Relaxed crystal structures

BaTi5Al3 (P4/nmm), relaxed in r2SCAN:
{"group": "P4/nmm", "origin": 2, "cell": {"a": 3.981, "c": 24.48}, "sites": [["Ba", "2c", 0.25, 0.25, 0.0822], ["Ti", "2c", 0.25, 0.25, 0.3302], ["Ti", "2c", 0.25, 0.25, 0.501], ["Ti", "2c", 0.25, 0.25, 0.6674], ["Ti", "4f", 0.75, 0.25, 0.2426], ["Al", "2c", 0.25, 0.25, 0.8393], ["Al", "4f", 0.75, 0.25, 0.4171]]}

BaTi5Al3 (P21/m), relaxed in r2SCAN:
{"group": "P2_1/m", "cell": {"a": 4.005, "b": 4.015, "c": 24.318, "beta": 94.02}, "sites": [["Ba", "2e", 0.1802, 0.25, 0.4191], ["Ti", "2e", 0.0179, 0.25, 0.0422], ["Ti", "2e", 0.0927, 0.25, 0.2181], ["Ti", "2e", 0.4089, 0.25, 0.7857], ["Ti", "2e", 0.4813, 0.25, 0.9561], ["Ti", "2e", 0.5553, 0.25, 0.1299], ["Al", "2e", 0.627, 0.25, 0.2983], ["Al", "2e", 0.8725, 0.25, 0.7002], ["Al", "2e", 0.9447, 0.25, 0.87]]}

BaTi5Al3 (P21/m), relaxed in r2SCAN:
{"group": "P2_1/m", "cell": {"a": 4.042, "b": 3.91, "c": 24.397, "beta": 93.84}, "sites": [["Ba", "2e", 0.1638, 0.25, 0.4195], ["Ti", "2e", 0.0873, 0.25, 0.2167], ["Ti", "2e", 0.4152, 0.25, 0.7907], ["Ti", "2e", 0.4833, 0.25, 0.9587], ["Ti", "2e", 0.5496, 0.25, 0.1225], ["Ti", "2e", 0.621, 0.25, 0.2997], ["Al", "2e", 0.0166, 0.25, 0.0411], ["Al", "2e", 0.8803, 0.25, 0.7036], ["Al", "2e", 0.9487, 0.25, 0.8731]]}

BaTi5Al3 (P4/mmm), relaxed in r2SCAN:
{"group": "P4/mmm", "cell": {"a": 4.031, "c": 11.744}, "sites": [["Ba", "1c", 0.5, 0.5, 0], ["Al", "2g", 0, 0, 0.1596], ["Ti", "4i", 0, 0.5, 0.3261], ["Al", "1b", 0, 0, 0.5], ["Ti", "1d", 0.5, 0.5, 0.5]]}

BaTi5Al3 (P21/c), relaxed in r2SCAN:
{"group": "P2_1/c", "cell": {"a": 43.104, "b": 5.127, "c": 7.203, "beta": 92.3}, "sites": [["Ba", "4e", 0.0421, 0.0031, 0.2957], ["Ba", "4e", 0.1304, 0.5182, 0.2377], ["Ti", "4e", 0.2213, 0.1085, 0.6889], ["Ti", "4e", 0.2424, 0.6171, 0.8367], ["Ti", "4e", 0.2632, 0.0939, 0.991], ["Ti", "4e", 0.3051, 0.096, 0.2977], ["Ti", "4e", 0.325, 0.6128, 0.4492], ["Ti", "4e", 0.3462, 0.0912, 0.6023], ["Ti", "4e", 0.3874, 0.0868, 0.9068], ["Ti", "4e", 0.4092, 0.619, 0.0663], ["Ti", "4e", 0.4281, 0.1068, 0.213], ["Ti", "4e", 0.4898, 0.6188, 0.6761], ["Al", "4e", 0.1811, 0.0407, 0.3696], ["Al", "4e", 0.2008, 0.5821, 0.5283], ["Al", "4e", 0.2835, 0.5818, 0.1426], ["Al", "4e", 0.3671, 0.5829, 0.7569], ["Al", "4e", 0.4496, 0.5807, 0.3706], ["Al", "4e", 0.4696, 0.0892, 0.5186]]}
